Relaxed structures: Fm-3m NaBr(100) on I4/mmm Sr2TiO4(001)

4 cells of NaBr(100) on 5 of Sr2TiO4(001), with [01-1] along [2-10]; the film is strained by +4.2% and +4.2% in the plane and −1.5% along its normal. The learned potential PET-MAD placed the film on the substrate, for up to three pairs of terminations. DFT then relaxed up to 6 Å on each side of the interface, with the rest of the substrate held and the rest of the film rigid, and the same atoms of each slab alone.

The interface (28 Br, 28 Na, 60 O, 30 Sr and 15 Ti atoms), relaxed in r2SCAN+rVV10:
161
Lattice="3.8813 7.7626 0 -7.7626 3.8813 0 0 0 50.4" pbc="T T F"
O -3.888 3.88 6.75
O -0.007 3.88 6.75
O -3.888 7.762 6.75
O -0.007 7.762 6.75
O 3.874 7.762 6.75
Sr -1.936 1.946 6.917
Sr -5.817 5.828 6.917
Sr -1.936 5.828 6.917
Sr 1.946 5.828 6.917
Sr -1.936 9.709 6.917
Ti 0.002 0.004 8.69
O -3.884 1.941 8.702
O -0.003 1.942 8.702
O -5.825 3.882 8.704
Ti -3.879 3.885 8.69
O -1.944 3.882 8.704
Ti 0.002 3.885 8.69
O 1.937 3.883 8.704
O -3.884 5.823 8.702
O -0.003 5.823 8.702
Ti -3.879 7.767 8.69
O -1.944 7.764 8.704
Ti 0.002 7.767 8.69
O 1.937 7.764 8.704
O -3.884 9.704 8.702
Sr -1.939 1.944 10.548
Sr -5.82 5.825 10.548
Sr -1.939 5.825 10.548
Sr 1.942 5.825 10.548
Sr -1.939 9.706 10.548
O -3.886 3.882 10.703
O -0.005 3.882 10.703
O -3.886 7.764 10.703
O -0.005 7.763 10.703
O 3.876 7.763 10.703
O -1.941 1.941 13.016
O -5.822 5.822 13.016
O -1.941 5.822 13.016
O 1.941 5.822 13.016
O -1.941 9.703 13.016
Sr 0 0 13.175
Sr -3.881 3.881 13.175
Sr 0 3.881 13.175
Sr -3.881 7.763 13.175
Sr 0 7.763 13.175
O -3.881 1.941 15.006
Ti -1.941 1.941 15.006
O 0 1.941 15.006
O -5.822 3.881 15.006
O -1.941 3.881 15.006
O 1.941 3.881 15.006
Ti -5.822 5.822 15.006
O -3.881 5.822 15.006
Ti -1.941 5.822 15.006
O 0 5.822 15.006
Ti 1.941 5.822 15.006
O -1.941 7.763 15.006
O 1.941 7.763 15.006
O -3.881 9.703 15.006
Ti -1.941 9.703 15.006
Sr 0 0 16.837
Sr -3.881 3.881 16.837
Sr 0 3.881 16.837
Sr -3.881 7.763 16.837
Sr 0 7.763 16.837
O -1.941 1.941 16.995
O -5.822 5.822 16.995
O -1.941 5.822 16.995
O 1.941 5.822 16.995
O -1.941 9.703 16.995
O -7.758 3.885 19.332
O -3.883 3.877 19.333
O -0.023 3.873 19.282
O -3.878 7.765 19.281
O 0.029 7.775 19.285
Sr -1.937 5.819 19.449
Sr 1.942 5.828 19.449
Sr -1.939 1.94 19.455
Sr -5.815 5.835 19.451
Sr -1.945 9.694 19.452
O -5.808 7.764 21.228
O -1.95 7.766 21.228
Ti 0.008 0.02 21.313
O -3.876 1.939 21.293
O 0 1.945 21.285
O -5.818 3.883 21.339
Ti -3.884 3.866 21.31
O -1.939 3.877 21.341
Ti 0.019 3.885 21.296
O -3.872 5.803 21.327
O 0.003 5.823 21.257
Ti -3.878 7.765 21.303
Ti -0.016 7.761 21.3
O 1.944 7.77 21.348
O -3.885 9.727 21.328
Sr -1.937 1.943 23.092
Sr -1.926 5.78 23.083
Sr -5.787 5.875 23.085
Sr 1.927 5.863 23.078
Sr -1.968 9.659 23.089
O 0.123 3.91 23.203
O -0.123 7.728 23.209
O -3.879 7.767 23.209
O 0.002 0.104 23.34
O -3.867 3.788 23.344
Na 0.12 0.447 25.681
Na -3.955 3.486 25.688
Br -1.274 4.234 26.164
Br -5.202 5.946 26.199
Br 1.33 7.503 26.163
Br -2.533 9.634 26.205
Na 1.56 4.643 26.443
Na -1.483 7.079 26.422
Br 0.031 1.015 29.071
Br -3.853 2.955 29.064
Na -1.037 3.879 29.11
Na -4.85 5.814 29.12
Na 1.097 7.858 29.111
Na -2.848 9.798 29.125
Br 1.971 4.873 29.18
Br -1.905 6.861 29.174
Na 0.032 1.016 32.028
Na -3.849 2.957 32.028
Br -0.938 3.927 32.028
Na 1.973 4.897 32.028
Br -4.82 5.868 32.028
Na -1.909 6.838 32.028
Br 1.002 7.808 32.028
Br -2.879 9.749 32.028
Br 0.032 1.016 34.929
Br -3.849 2.957 34.929
Na -0.938 3.927 34.929
Br 1.973 4.897 34.929
Na -4.82 5.868 34.929
Br -1.909 6.838 34.929
Na 1.002 7.808 34.929
Na -2.879 9.749 34.929
Na 0.032 1.016 37.83
Na -3.849 2.957 37.83
Br -0.938 3.927 37.83
Na 1.973 4.897 37.83
Br -4.82 5.868 37.83
Na -1.909 6.838 37.83
Br 1.002 7.808 37.83
Br -2.879 9.749 37.83
Br 0.028 1.015 40.721
Br -3.853 2.955 40.721
Br 1.969 4.896 40.721
Br -1.912 6.837 40.721
Na -0.927 3.934 40.758
Na -4.808 5.875 40.758
Na 1.014 7.815 40.758
Na -2.868 9.756 40.758
Na 0.033 1.017 43.579
Na -3.848 2.958 43.579
Na 1.974 4.898 43.579
Na -1.907 6.839 43.579
Br -0.94 3.925 43.694
Br -4.821 5.866 43.694
Br 1.001 7.806 43.694
Br -2.88 9.747 43.694

The strained slab of Fm-3m NaBr(100) alone (28 Br and 28 Na atoms), relaxed in r2SCAN+rVV10:
56
Lattice="3.8813 7.7626 0 -7.7626 3.8813 0 0 0 30.72" pbc="T T F"
Br -0.93 3.939 6.594
Br -4.812 5.88 6.594
Br 1.01 7.82 6.594
Br -2.871 9.761 6.594
Na 0.041 1.028 6.71
Na -3.84 2.969 6.71
Na 1.982 4.91 6.71
Na -1.9 6.85 6.71
Na -0.93 3.939 9.534
Na -4.812 5.88 9.534
Na 1.01 7.82 9.534
Na -2.871 9.761 9.534
Br 0.039 1.028 9.57
Br -3.842 2.969 9.57
Br 1.98 4.91 9.57
Br -1.902 6.851 9.57
Na 0.04 1.028 12.46
Na -3.842 2.969 12.46
Br -0.931 3.939 12.46
Na 1.98 4.909 12.46
Br -4.812 5.88 12.46
Na -1.901 6.85 12.46
Br 1.01 7.82 12.46
Br -2.871 9.761 12.46
Br 0.04 1.028 15.361
Br -3.842 2.969 15.361
Na -0.931 3.939 15.361
Br 1.98 4.909 15.361
Na -4.812 5.88 15.361
Br -1.901 6.85 15.361
Na 1.01 7.82 15.361
Na -2.871 9.761 15.361
Na 0.04 1.028 18.261
Na -3.842 2.969 18.261
Br -0.931 3.939 18.261
Na 1.98 4.909 18.261
Br -4.812 5.88 18.261
Na -1.901 6.85 18.261
Br 1.01 7.82 18.261
Br -2.871 9.761 18.261
Br 0.036 1.027 21.152
Br -3.845 2.967 21.152
Na -0.919 3.946 21.19
Br 1.977 4.908 21.152
Na -4.8 5.886 21.19
Br -1.904 6.848 21.152
Na 1.021 7.827 21.19
Na -2.86 9.768 21.19
Na 0.041 1.029 24.01
Na -3.84 2.97 24.01
Na 1.982 4.91 24.01
Na -1.9 6.851 24.01
Br -0.932 3.937 24.126
Br -4.813 5.878 24.126
Br 1.009 7.818 24.126
Br -2.873 9.759 24.126
